Relaxed structures: Sb3W on amorphous SiO2

The learned potential PET-MAD made the oxide and the electrode by melting and quenching. DFT then relaxed the atoms toward forces of 0.1 eV/Å.

A periodic stack of oxide and electrode (O68Sb35Si34W12), relaxed in r2SCAN:
149
Lattice="10.5 0 0 0 10.5 0 0 0 26.318" pbc="T T T"
O 1.731 3.682 0.013
Si 5.324 1.579 0.078
Si 2.177 7.794 0.17
O 6.458 8.198 0.231
O 1.706 6.243 0.297
O 3.924 2.298 0.399
Si 4.981 8.929 0.377
O 8.93 9.336 0.404
O 8.238 3.674 0.59
Si 2.701 3.06 1.124
Si 7.839 8.392 1.107
O 6.414 1.848 1.233
O 1.781 8.755 1.421
O 8.653 7.063 1.64
Si 7.753 2.592 1.762
O 1.74 2.058 1.941
O 4.625 9.045 1.94
O 8.857 1.446 2.149
O 3.303 4.154 2.171
O 7.293 9.097 2.446
Si 1.518 9.337 2.938
O 10.442 9.849 2.92
Si 5.78 9.216 3.015
O 7.347 3.295 3.18
Si 8.943 6.7 3.193
Si 9.521 0.626 3.415
O 2.299 0.164 3.519
Si 1.684 1.693 3.52
O 5.76 0.172 3.683
O 10.127 5.618 3.668
Si 3.451 4.12 3.794
O 7.557 6.225 3.891
O 2.1 8.119 3.861
O 5.514 8.015 4.029
O 0.151 1.623 4.069
O 4.956 3.735 4.209
O 2.495 2.876 4.306
O 9.582 7.814 4.263
O 3.119 5.609 4.375
O 8.342 0.238 4.501
Si 6.469 3.312 4.559
Si 6.76 0.343 4.956
Si 2.647 7.058 4.969
Si 10.267 6.536 5.085
O 6.519 1.889 5.368
Si 7.529 5.924 5.506
O 7.057 4.386 5.624
Si 5.479 8.113 5.632
O 1.225 6.703 5.759
O 3.869 7.722 5.887
O 6.184 9.615 5.951
O 9.064 6.063 6.102
O 6.47 6.955 6.207
Sb 7.973 2.274 8.374
Sb 5.178 2.676 8.492
Sb 2.871 10.105 9
Sb 5.859 5.324 9.415
Sb 5.431 8.975 9.5
Sb 8.631 4.684 9.679
Sb 0.013 0.365 9.936
Sb 0.129 8.053 10.432
Sb 7.29 0.369 10.606
W 4.565 1.101 10.825
Sb 1.949 2.282 10.814
W 6.553 3.061 10.981
Sb 7.59 7.709 11.719
W 2.144 9.949 11.745
Sb 3.559 7.282 11.779
Sb 4.013 3.865 12.06
W 5.184 9.502 12.245
W 9.415 9.84 12.31
Sb 0.355 5.463 12.521
Sb 8.759 2.16 12.633
Sb 6.917 5.03 12.921
W 0.843 8.117 13.091
W 3.056 1.296 13.193
Sb 5.738 1.631 13.416
W 5.65 7.276 13.915
Sb 1.099 3.03 14.191
Sb 0.541 0.119 14.346
W 8.812 7.001 14.307
Sb 3.324 9.074 14.292
Sb 7.274 9.485 14.29
W 9.102 4.439 14.521
Sb 3.999 5.291 14.811
Sb 1.001 6.807 15.498
W 7.056 5.472 15.698
Sb 3.579 1.069 16.103
Sb 7.974 2.746 16.358
Sb 5.132 7.654 16.698
Sb 6.124 10.422 16.844
W 9.639 5.386 16.903
Sb 5.15 3.695 16.979
Sb 9.049 8.185 16.998
Sb 1.486 3.831 17.191
Sb 1.409 8.643 17.64
Sb 7.259 6.314 18.348
Sb 9.812 2.785 18.647
Sb 1.592 6.075 19.049
Sb 9.565 5.265 19.944
O 3.249 10.003 20.151
O 3.257 2.357 20.32
O 7.757 0.685 20.439
O 4.579 4.843 20.351
O 4.889 7.612 20.494
O 9.86 9.383 20.618
Si 2.865 0.91 20.948
O 5.734 2.552 20.876
Si 4.418 9.127 20.913
Si 4.33 3.374 21.035
O 5.525 10.328 20.975
O 1.257 0.846 21.094
Si 6.427 1.158 21.262
Si 4.852 6.16 21.301
Si 8.518 10.046 21.312
Si 0.292 10.221 21.711
O 7.455 9.005 21.979
O 6.163 5.722 22.232
O 3.581 6.217 22.327
O 9.457 0.355 22.421
O 3.621 0.908 22.418
O 3.855 8.858 22.415
O 3.803 3.67 22.564
O 6.986 1.406 22.776
O 1.085 9.314 22.776
Si 3.518 5.031 23.442
Si 4.019 10.141 23.383
Si 6.853 8.914 23.506
O 5.606 9.973 23.805
Si 6.221 5.919 23.889
O 6.188 7.528 23.926
O 2.099 5.091 24.221
Si 7.333 1.917 24.268
O 8.337 3.187 24.261
O 8.24 9.052 24.318
O 4.817 5.268 24.43
Si 1.34 9.574 24.356
O 2.845 10.209 24.514
O 7.467 5.441 24.846
O 5.909 2.198 25.007
O 0.084 10.412 24.96
O 8.116 0.892 25.249
O 1.35 8.191 25.153
Si 9.027 10.075 25.287
Si 8.561 4.324 25.407
O 10.099 4.922 25.395
Si 1.234 5.027 25.616
O 3.771 8.015 26.117
O 5.07 10.482 26.243

A periodic stack of oxide and electrode (O68Sb35Si34W12), relaxed in r2SCAN:
149
Lattice="10.5 0 0 0 10.5 0 0 0 27.3824" pbc="T T T"
O 1.157 6.234 0.184
O 3.338 0.31 0.349
O 2.368 3.909 0.852
O 4.975 8.852 1.106
Si 6.377 8.073 1.225
O 9.728 7.835 1.288
Si 0.228 6.578 1.476
O 7.526 9.146 1.575
Si 3.941 9.994 1.578
O 9.923 5.181 1.686
O 1.389 1.629 2.124
Si 8.991 8.949 2.225
O 2.68 9.188 2.209
O 9.762 10.372 2.161
Si 2.129 3.097 2.263
O 6.231 6.92 2.39
O 4.683 0.597 2.508
O 9.591 2.584 2.607
O 1.139 7.047 2.747
Si 10.451 1.194 2.803
Si 10.062 4.116 2.908
O 3.504 2.843 3.068
O 3.676 6.855 3.083
O 1.163 4.001 3.21
Si 2.433 7.905 3.165
Si 5.16 7.245 3.562
Si 4.246 1.559 3.725
O 8.754 8.367 3.73
O 5.278 8.879 3.885
O 9.269 4.867 4.063
O 0.197 0.731 4.358
O 5.472 2.179 4.6
O 2.334 8.555 4.647
O 3.324 0.665 4.708
O 8.21 2.143 4.788
O 6.962 4.42 5.216
O 5.421 6.904 5.156
Si 6.768 2.783 5.299
Si 8.543 8.235 5.337
Si 8.489 5.033 5.453
Si 5.543 8.541 5.489
Si 2.907 9.818 5.51
Si 0.084 0.08 5.849
O 8.568 6.644 5.781
O 7.094 8.847 5.864
O 9.704 9.202 5.955
Si 8.771 2.366 6.344
O 4.293 9.272 6.266
O 1.6 10.268 6.387
O 9.249 3.944 6.462
O 9.844 1.241 6.762
O 7.176 2.347 6.872
Sb 3.502 2.953 8.842
Sb 6.944 4.989 8.808
Sb 2.789 5.924 9.102
Sb 5.662 7.472 9.116
Sb 9.753 6.313 9.503
Sb 0.271 9.22 9.758
Sb 0.517 2.925 9.959
Sb 5.707 1.473 10.217
Sb 7.696 9.334 10.312
Sb 2.994 9.572 10.31
W 5.035 4.4 10.683
W 7.481 6.644 11.191
W 3.038 1.737 11.311
W 1.525 7.048 11.306
W 4.122 6.872 11.386
W 2.455 4.416 11.52
W 10.245 4.89 11.843
Sb 7.594 3.965 11.883
Sb 9.329 0.517 12.233
W 1.199 9.714 12.496
Sb 5.917 8.629 12.551
W 0.77 2.402 12.706
W 5.107 2.631 12.655
Sb 9.722 7.568 12.847
Sb 4.571 5.194 13.474
Sb 3.672 0.279 13.624
Sb 2.564 7.706 13.788
W 1.29 5.24 13.882
W 2.754 3.119 14.11
Sb 7.251 6.593 14.085
Sb 7.064 1.104 14.23
Sb 9.432 3.775 14.38
Sb 1.173 0.764 14.889
Sb 5.085 2.717 15.67
Sb 5.687 9.427 15.881
Sb 0.073 6.173 16.239
Sb 1.744 3.877 16.697
Sb 8.594 0.656 17.376
Sb 6.487 4.525 17.396
Sb 3.852 7.506 17.638
Sb 1.107 0.587 17.799
Sb 7.701 8.394 17.863
Sb 4.654 0.695 18.002
Sb 1.089 8.192 18.149
Sb 3.837 4.806 18.55
Sb 6.979 2.146 19.077
Sb 5.452 8.806 19.591
O 10.382 3.3 20.324
O 2.167 2.291 21.22
O 5.764 5.721 21.294
O 4.582 0.985 21.4
Si 0.567 2.259 21.431
O 0.047 0.721 21.509
O 8.253 4.393 21.504
O 10.246 8.464 21.521
Si 9.866 4.278 21.566
O 10.43 5.791 21.819
Si 3.592 2.207 21.944
O 4.373 3.597 21.972
Si 7.223 5.527 22.046
O 8.079 6.897 22.077
Si 9.683 7.151 22.308
Si 10.394 9.859 22.382
Si 5.001 4.951 22.566
O 0.044 3.241 22.659
Si 4.536 0.297 22.897
O 3.813 9.354 22.992
O 1.196 9.683 23.336
O 9.005 9.863 23.259
O 3.478 1.489 23.42
O 6.452 4.893 23.376
O 3.862 5.631 23.457
O 5.921 0.368 23.721
O 9.811 7.507 23.916
Si 2.549 9.127 24.02
O 2.453 7.566 24.433
Si 8.864 8.739 24.461
O 7.422 8.036 24.693
O 10.133 1.641 24.796
Si 3.53 6.417 24.84
Si 6.059 0.522 25.347
O 4.913 7.14 25.296
O 2.904 9.963 25.341
O 7.535 1.111 25.707
Si 9.137 0.793 25.834
Si 6.2 7.994 25.765
O 9.288 9.651 25.755
O 4.771 1.373 25.861
O 2.92 5.364 25.929
O 5.847 9.556 25.991
O 2.065 1.819 26.069
Si 0.519 2.281 26.058
Si 3.278 0.77 26.21
O 0.651 3.896 26.262
Si 1.786 4.837 26.999
O 9.961 1.491 27.102
O 6.684 7.375 27.181

A periodic stack of oxide and electrode (O68Sb35Si34W12), relaxed in r2SCAN:
149
Lattice="10.5 0 0 0 10.5 0 0 0 27.723" pbc="T T T"
O 3.829 2.315 0.107
Si 2.719 5.33 0.337
Si 1.437 9.552 0.613
O 0.391 2.066 0.67
Si 0.122 6.739 0.749
O 1.163 5.487 0.801
O 0.915 8.102 1.046
O 6.044 8.377 1.375
O 3.572 4.523 1.475
Si 3.683 2.893 1.636
O 9.408 6.678 1.8
O 1.436 0.02 1.906
Si 0.985 1.573 2.115
O 4.934 2.281 2.439
O 2.322 2.435 2.392
O 6.748 0.262 2.551
Si 6.523 9.132 2.721
O 7.926 8.421 3.22
Si 6.026 1.507 3.349
O 10.367 1.732 3.283
Si 9.046 7.219 3.277
O 5.194 8.968 3.659
O 6.944 2.706 3.946
O 8.445 5.93 4.042
O 10.483 7.568 4.009
O 2.947 0.133 4.481
O 5.419 0.781 4.675
O 10.157 3.892 4.745
Si 4.447 9.974 4.703
Si 10.133 2.258 4.823
O 4.303 4.748 5.164
Si 9.153 5.086 5.228
O 1.948 5.881 5.246
Si 0.744 6.992 5.352
Si 7.329 2.928 5.52
O 0.878 1.601 5.63
O 8.684 1.933 5.578
Si 2.362 0.951 5.808
O 3.401 2.185 6.047
O 7.922 4.371 5.985
O 10.014 6.173 6.084
O 1.39 8.257 6.114
O 4.284 9.122 6.055
Si 4.369 3.465 6.234
Si 3.296 5.647 6.178
O 5.917 2.903 6.386
Si 2.855 8.682 6.8
O 3.465 7.058 6.959
O 2.367 10.349 7.005
O 3.552 4.435 7.335
Sb 0.761 5.405 8.816
Sb 8.84 6.856 9.461
Sb 2.199 8.68 9.509
Sb 9.198 9.772 9.71
Sb 9.651 3.59 10.387
Sb 1.378 1.756 10.845
Sb 4.819 9.696 10.804
Sb 4.357 2.629 10.903
Sb 7.545 1.489 11.14
W 0.942 6.75 11.145
Sb 3.503 5.478 11.17
W 0.796 9.616 11.584
Sb 6.547 7.736 11.829
W 9.347 8.017 11.962
Sb 6.622 4.42 12.347
W 2.959 8.076 12.281
Sb 9.858 5.316 12.887
Sb 9.338 0.286 13.217
Sb 5.505 1.275 13.422
Sb 1.746 2.977 13.453
W 2.112 5.737 13.58
W 4.838 6.399 13.595
W 4.327 3.77 13.696
W 4.885 9.092 13.77
Sb 2.266 10.351 13.812
W 0.746 7.864 13.921
Sb 7.827 8.553 14.353
Sb 10.011 2.445 15.221
W 3.004 7.973 15.238
Sb 6.574 4.678 15.32
W 3.842 5.538 15.963
W 5.752 7.236 16.025
Sb 0.977 5.58 16.12
Sb 3.847 2.645 16.195
Sb 5.087 10.037 16.35
Sb 0.162 8.384 16.566
Sb 7.935 0.696 17
Sb 1.261 1.603 17.302
Sb 8.129 6.845 17.493
Sb 2.554 9.401 17.776
Sb 6.497 2.935 17.95
Sb 2.667 4.538 18.534
Sb 4.41 6.835 18.543
Sb 6.733 8.995 18.609
Sb 8.276 4.68 19.38
Sb 4.602 2.967 20.084
O 7.792 1.365 20.728
Sb 5.894 5.446 20.703
O 10.183 2.407 21.226
O 10.222 10.244 21.232
Si 9.286 1.069 21.452
O 0.269 7.502 21.546
O 0.875 4.805 21.857
O 5.92 0.035 22.065
Si 7.015 1.234 22.21
Si 10.475 8.963 22.247
Si 0.14 3.432 22.387
Si 0.841 6.306 22.521
O 8.508 0.965 22.901
O 2.313 6.81 23.015
O 9.053 8.812 22.977
O 3.961 8.905 23.116
O 6.321 2.318 23.231
O 1.27 9.189 23.243
O 9.362 3.915 23.294
O 1.079 2.548 23.384
Si 5.267 9.81 23.387
Si 2.572 8.276 23.7
O 10.37 6.226 23.828
O 6.527 8.966 23.946
Si 8.12 8.945 24.272
O 4.84 0.508 24.405
Si 9.765 4.893 24.546
Si 5.679 1.885 24.685
Si 0.978 2.662 25.005
O 8.352 7.625 25.105
O 8.553 10.193 25.189
O 0.512 4.189 25.316
O 2.71 8.109 25.311
O 4.778 3.037 25.358
O 2.377 2.209 25.63
O 8.539 5.162 25.562
O 10.38 1.732 25.711
O 6.791 1.534 25.791
Si 8.48 6.615 26.311
Si 7.718 0.37 26.392
Si 3.532 3.018 26.397
O 5.021 8.171 26.579
O 2.971 4.5 26.685
Si 3.431 8.114 26.774
O 9.919 6.779 27.021
O 6.968 9.665 27.119
Si 10.251 1.157 27.212
O 0.432 10.19 27.242
O 7.242 6.927 27.297
O 8.673 1.043 27.493
Si 6.326 8.259 27.523
O 2.889 9.378 27.635
O 3.204 6.811 27.695

A periodic stack of oxide and electrode (O68Sb35Si34W12), relaxed in r2SCAN:
149
Lattice="10.5 0 0 0 10.5 0 0 0 26.614" pbc="T T T"
Si 1.532 2.455 0.036
O 3.523 8.853 0.065
Si 7.481 4.095 0.284
O 6.21 5.084 0.328
Si 4.707 5.527 0.726
O 0.133 2.83 0.778
O 8.813 4.808 0.845
O 2.685 2.191 1.098
O 8.746 9.568 1.088
O 7.271 2.773 1.191
O 0.823 5.317 1.352
Si 10.154 4.204 1.504
O 4.638 6.933 1.54
Si 3.55 8.14 1.537
O 4.071 4.379 1.65
O 2.096 7.557 1.904
O 5.024 1.952 2.117
Si 3.708 2.887 2.126
O 9.95 7.438 2.087
Si 0.848 6.643 2.29
Si 9.331 8.888 2.434
Si 6.528 2.34 2.558
O 3.903 9.27 2.614
O 9.922 4.006 3.103
O 0.038 9.689 3.144
O 7.38 1.187 3.328
O 8.072 8.868 3.449
O 3.005 3.032 3.567
O 6.377 3.583 3.615
O 7.365 6.346 3.736
O 0.858 1.502 3.843
O 0.903 6.087 3.824
Si 4.389 9.445 4.138
O 4.815 0.495 4.347
Si 7.125 7.889 4.284
O 5.621 8.408 4.345
Si 0.232 0.132 4.448
Si 0.08 4.792 4.377
Si 1.892 2.493 4.6
Si 7.889 1.078 4.891
O 9.272 0.357 5.079
Si 6.605 3.445 5.219
O 1.068 3.785 5.169
Si 7.902 5.921 5.242
O 9.385 5.314 5.344
O 3.246 9.242 5.251
O 7.987 2.616 5.424
O 1.075 10.105 5.703
O 2.584 1.633 5.765
O 7.717 7.463 5.792
O 6.807 0.344 5.864
Si 5.278 0.942 5.854
O 5.405 2.581 5.887
O 6.812 4.897 5.884
Si 2.647 0.008 6.219
O 4.259 0.292 6.914
Sb 5.069 7.013 7.857
Sb 3.691 4.388 8.088
Sb 1.686 0.252 8.749
Sb 1.141 5.877 8.81
Sb 6.543 1.748 9.017
Sb 0.298 2.867 9.138
Sb 7.213 4.715 9.223
Sb 9.712 9.124 9.494
Sb 2.945 8.111 9.66
W 4.774 6.041 10.335
Sb 4.017 0.602 10.458
W 4.901 3.398 10.566
W 2.378 4.082 10.623
Sb 7.021 7.887 10.724
Sb 8.636 0.974 10.859
Sb 9.804 5.371 11.387
W 2.267 6.378 11.683
W 6.929 5.257 11.906
W 0.105 2.694 11.963
Sb 0.03 8.158 12.163
Sb 1.415 0.354 12.411
W 3.161 2.472 12.491
W 4.286 5.056 12.68
Sb 6.18 2.683 12.982
Sb 5.353 7.816 13.049
W 1.345 4.414 13.332
W 8.148 7.194 13.307
Sb 7.543 10.191 13.294
W 8.772 3.961 13.539
Sb 9.762 1.275 14.372
Sb 6.382 5.31 14.717
Sb 2.696 6.337 14.688
Sb 3.228 0.862 14.831
W 3.84 3.606 14.766
Sb 10.02 5.902 14.96
Sb 7.712 8.624 15.749
Sb 8.431 2.96 16.244
Sb 1.626 2.884 16.364
Sb 4.897 8.612 16.525
Sb 5.513 2.497 16.709
Sb 1.522 8.976 16.659
Sb 4.467 5.762 17.315
Sb 10.056 5.816 17.868
Sb 9.383 8.616 17.98
Sb 4.945 0.311 18.448
Sb 2.119 0.722 18.363
Sb 2.122 6.922 18.605
O 5.019 3.989 19.873
O 7.633 3.368 20.739
O 10.491 3.349 20.86
O 2.789 2.314 20.989
Si 3.868 3.589 21.011
Si 6.208 4.131 21.048
O 2.555 4.619 21.113
O 9.131 1.176 21.244
O 0.058 9.276 21.291
Si 9.02 2.792 21.425
O 6.53 5.682 21.411
Si 1.53 3.342 21.451
O 8.696 7.153 21.551
Si 9.863 0.045 22.129
O 5.094 3.53 22.146
Si 9.708 8.208 22.233
Si 7.45 6.547 22.428
O 8.879 9.484 22.918
O 1.32 3.133 23.032
O 8.808 3.107 22.989
O 0.339 0.725 23.223
O 6.748 7.81 23.156
O 0.069 7.406 23.341
O 8.003 5.56 23.571
O 2.272 5.331 23.808
Si 8.707 4.23 24.148
Si 1.264 4.159 24.262
O 3.345 7.63 24.297
O 5.035 9.613 24.337
Si 6.39 8.659 24.493
O 10.229 4.583 24.561
Si 0.55 0.271 24.777
O 1.177 9.29 24.771
Si 0.41 7.867 24.873
Si 2.73 6.314 24.986
Si 4.255 8.524 25.283
O 7.439 9.524 25.315
O 7.817 3.671 25.363
O 9.637 0.262 25.548
O 1.499 1.197 25.65
O 1.9 3.656 25.642
O 5.645 7.659 25.56
O 1.328 6.81 25.658
O 9.549 8.082 25.7
O 3.758 5.684 26.034
Si 8.827 9.484 26.101

A periodic stack of oxide and electrode (O68Sb35Si34W12), relaxed in r2SCAN:
149
Lattice="10.5 0 0 0 10.5 0 0 0 27.3543" pbc="T T T"
O 6.083 4.914 0.116
Si 1.087 6.569 0.277
O 1.708 2.293 0.479
Si 0.761 3.631 0.625
O 4.974 8.592 0.775
O 7.784 10.101 0.761
O 1.288 5.111 0.969
O 1.257 10.231 0.993
O 0.635 7.675 1.378
Si 5.977 5.644 1.546
O 4.489 6.26 1.748
O 7.209 6.765 1.69
O 10.123 3.381 1.768
Si 1.35 8.982 2.035
Si 4.335 7.863 2.069
Si 7.832 0.048 2.286
O 6.587 1.122 2.344
O 2.859 8.475 2.325
O 9.307 0.665 2.591
O 6.54 4.85 2.89
O 9.194 5.504 3.133
Si 7.674 6.061 3.123
Si 9.946 4.076 3.227
O 5.181 8.089 3.401
O 7.569 9.376 3.376
O 0.636 9.51 3.415
Si 5.856 1.34 3.745
Si 10.419 0.442 3.765
O 1.13 1.556 3.909
O 0.936 4.159 3.905
O 4.56 2.288 3.953
O 9.087 3.139 4.222
Si 6.506 8.465 4.257
O 7.389 7.051 4.355
O 5.438 10.424 4.418
O 6.987 1.927 4.739
Si 1.322 2.894 4.861
O 9.566 0.667 5.159
Si 4.118 2.304 5.546
Si 9.316 2.249 5.575
O 2.75 3.135 5.563
O 6.075 8.71 5.836
O 3.933 0.793 6.123
O 0.27 2.763 6.103
Si 5.261 10.174 6.12
Sb 1.014 6.513 6.189
Si 6.72 2.061 6.336
O 5.354 2.97 6.435
O 8.216 2.546 6.755
O 6.411 0.589 6.914
Sb 3.723 6.726 7.008
Sb 9.919 8.375 7.652
Sb 4.049 9.146 8.393
Sb 1.958 5.102 8.505
Sb 1.358 10.198 8.713
Sb 7.211 6.96 9.543
Sb 9.344 3.197 9.721
Sb 6.287 4.333 10
Sb 0.273 6.972 10.037
Sb 8.855 9.579 10.643
W 0.351 1.137 10.861
Sb 3.301 1.108 11.068
Sb 3.78 7.97 11.233
W 8.815 5.309 11.363
Sb 6.767 1.743 11.505
Sb 0.928 3.898 11.655
W 1.195 9.344 11.652
Sb 4.167 4.591 12.158
Sb 6.946 7.089 12.466
W 9.762 7.788 12.617
W 9.106 2.697 12.66
W 6.78 4.263 12.868
W 9.383 0.171 13.018
W 1.443 1.423 13.194
W 4.551 1.982 13.346
W 3.311 9.75 13.263
Sb 1.775 7.199 13.542
Sb 6.172 10.157 13.493
Sb 9.173 5.278 14.146
W 7.163 2.144 14.459
W 0.94 9.724 14.62
Sb 2.367 3.583 14.685
Sb 8.893 8.653 15.039
Sb 5.352 4.266 15.209
Sb 4.564 7.893 15.249
Sb 10.031 1.818 15.283
Sb 3.201 0.824 15.579
Sb 1.81 7.415 16.454
Sb 6.658 0.613 16.773
Sb 7.595 3.714 16.995
Sb 8.588 6.556 17.116
Sb 1.098 9.971 17.439
Sb 4.702 9.317 17.735
Sb 8.632 10.305 18.665
Sb 6.984 7.921 19.021
Sb 6.76 2.114 19.205
O 9.196 4.772 20.195
O 1.086 6.11 20.534
O 1.138 3.373 20.569
Si 0.248 4.717 20.814
O 2.318 0.944 21.53
O 2.336 8.582 21.571
Si 8.615 5.096 21.741
Si 1.42 2.314 21.804
Si 1.776 7.012 21.757
O 8.514 6.709 21.88
O 9.46 9.142 21.89
O 10.427 1.58 21.989
O 7.28 4.389 22.309
O 2.925 5.962 22.26
O 10.091 4.648 22.358
Si 2.216 10.031 22.398
Si 9.907 0.105 22.544
Si 9.514 7.702 22.694
O 0.552 7.205 22.776
O 2.204 3.348 22.889
O 4.717 4.134 23.12
O 8.498 0.423 23.245
Si 3.171 4.67 23.25
O 0.797 10.095 23.229
Si 6.278 3.856 23.506
O 3.271 10.208 23.61
O 6.615 2.267 23.737
O 9.042 7.572 24.229
Si 7.897 1.454 24.316
O 9.112 2.491 24.646
O 2.941 5.418 24.711
O 6.596 4.613 24.886
O 2.401 8.182 24.895
Si 2.848 9.758 25.122
Si 3.116 6.836 25.518
O 7.633 0.605 25.669
O 4.683 7.204 25.748
Si 9.2 7.285 25.814
O 1.799 0.271 25.87
O 4.187 9.793 26.011
O 6.63 8.802 26.106
Si 9.434 2.723 26.213
O 8.107 6.173 26.272
Si 7.253 4.801 26.352
O 0.094 6.663 26.355
O 9.134 8.806 26.395
O 0.117 3.779 26.486
Si 5.115 8.573 26.527
Si 7.836 9.758 26.568
O 8.09 3.458 26.78
O 10.036 1.312 26.852
O 2.559 6.814 27.031
Si 1.096 0.879 27.221

A periodic stack of oxide and electrode (O68Sb35Si34W12), relaxed in r2SCAN:
149
Lattice="10.5 0 0 0 10.5 0 0 0 25.2331" pbc="T T T"
Si 6.833 10.246 0.028
Si 6.726 5.016 0.363
Si 4.008 6.138 0.511
O 9.122 2.777 0.552
O 3.149 4.796 0.888
Si 4.175 0.445 0.985
O 5.511 5.841 0.982
Si 0.508 7.297 0.994
O 9.389 7.463 1.038
O 5.518 10 0.952
O 8.108 10.172 1.006
O 0.798 5.709 1.094
O 1.08 3.028 1.328
O 3.537 7.459 1.282
O 2.888 10.035 1.328
O 7.939 5.152 1.434
Si 1.732 4.508 1.615
Si 10.094 2.521 1.818
Si 8.557 6.506 2.043
O 4.295 1.594 2.138
Si 2.811 8.628 2.104
O 1.253 8.153 2.175
O 9.955 0.955 2.33
Si 8.456 0.271 2.461
O 7.519 1.553 2.738
O 7.361 7.352 2.716
O 9.626 3.487 3.026
O 9.688 6.193 3.145
O 1.828 4.528 3.237
O 5.811 3.412 3.467
O 3.611 8.935 3.502
Si 4.62 2.238 3.603
O 8.115 9.683 3.641
O 3.625 6.421 3.897
Si 6.924 2.31 4.031
Si 7.478 8.225 4.067
O 3.252 2.636 4.37
Si 4.306 7.832 4.48
O 5.666 1.342 4.557
Si 9.613 3.524 4.642
Si 2.034 3.683 4.609
O 5.914 8.157 4.643
Si 9.844 6.465 4.717
O 8.183 2.749 4.99
O 0.619 2.959 5.041
O 0.907 6.884 5
O 8.634 7.545 5.044
Si 2.481 6.397 5.138
O 9.527 4.99 5.339
O 2.429 4.857 5.683
O 3.378 7.612 5.867
Sb 6.769 5.701 7.438
Sb 7.037 1.777 8.182
Sb 5.578 8.157 8.18
Sb 8.655 8.593 8.386
Sb 10.431 0.449 8.589
Sb 0.339 6.595 8.64
Sb 2.175 8.876 8.638
Sb 5.097 3.76 8.689
Sb 9.394 3.479 9.034
Sb 2.325 1.426 9.844
Sb 7.75 5.568 10.222
Sb 6 0.141 10.346
Sb 2.73 4.695 10.483
Sb 4.673 7.094 10.743
W 8.782 10.054 10.81
W 7.352 2.749 10.865
W 1.707 7.346 11.037
W 9.643 7.545 11.057
W 9.832 1.81 11.25
W 1.037 9.855 11.2
W 5.532 4.487 11.496
Sb 4.548 1.98 12.054
Sb 3.387 9.076 12.553
W 7.493 0.971 12.748
Sb 7.248 8.493 12.714
Sb 9.508 5.651 13.004
Sb 2.082 5.183 13.138
W 9.824 9.674 13.231
Sb 1.141 1.436 13.31
W 9.094 2.961 13.493
W 0.895 7.723 13.507
W 6.333 3.099 13.776
Sb 5.085 5.715 13.876
Sb 5.939 0.429 15.083
Sb 8.825 7.867 15.105
Sb 2.202 9.641 15.205
Sb 8.879 0.748 15.306
Sb 3.746 3.445 15.567
Sb 7.672 4.586 15.814
Sb 10.341 3.595 16.11
Sb 0.967 6.338 16.147
Sb 4.341 8.114 16.712
Sb 6.016 2.573 16.938
Sb 3.349 5.584 17.497
Sb 0.817 10.439 17.549
Sb 0.19 7.849 18.451
Sb 2.825 8.976 19.005
O 7.66 10.086 19.506
O 9.486 1.533 19.853
O 6.829 7.226 19.941
O 1.87 1.868 20.046
O 7.024 2.23 20.246
O 4.469 2.553 20.257
Si 8.039 0.972 20.374
Si 7.206 8.749 20.378
O 5.981 4.712 20.644
O 1.507 5.542 20.595
Si 0.349 1.852 20.671
Si 5.842 3.108 20.932
Si 3.153 2.083 21.058
Si 6.64 6.106 21.177
O 0.174 3.326 21.381
O 6.133 9.436 21.451
O 8.343 8.572 21.578
O 0.44 0.617 21.696
Si 1.422 4.317 21.726
O 8.069 5.641 21.821
Si 1.763 6.633 21.818
O 3.273 7.154 21.758
O 8.039 0.586 21.984
O 3.529 0.822 22.01
O 2.696 3.349 21.979
O 0.821 7.907 22.133
O 5.746 6.898 22.289
O 5.708 2.843 22.547
Si 7.447 9.633 22.47
O 1.476 5.433 22.935
Si 4.353 7.467 22.915
Si 0.421 0.431 23.282
Si 3.419 0.013 23.414
O 8.09 2.825 23.363
Si 8.62 5.715 23.351
O 4.154 9.047 23.356
Si 0.005 8.151 23.521
O 9.296 7.131 23.585
O 9.936 9.683 23.63
O 1.849 10.377 23.756
O 0.051 1.882 23.898
Si 6.588 2.599 23.882
O 9.697 4.581 23.862
O 7.12 9.257 24
Si 9.435 3.016 24.213
O 7.285 5.686 24.25
O 4.017 6.508 24.175
O 6.592 1.134 24.507
O 3.97 0.92 24.669
O 0.983 7.865 24.789
O 6.216 3.548 25.147
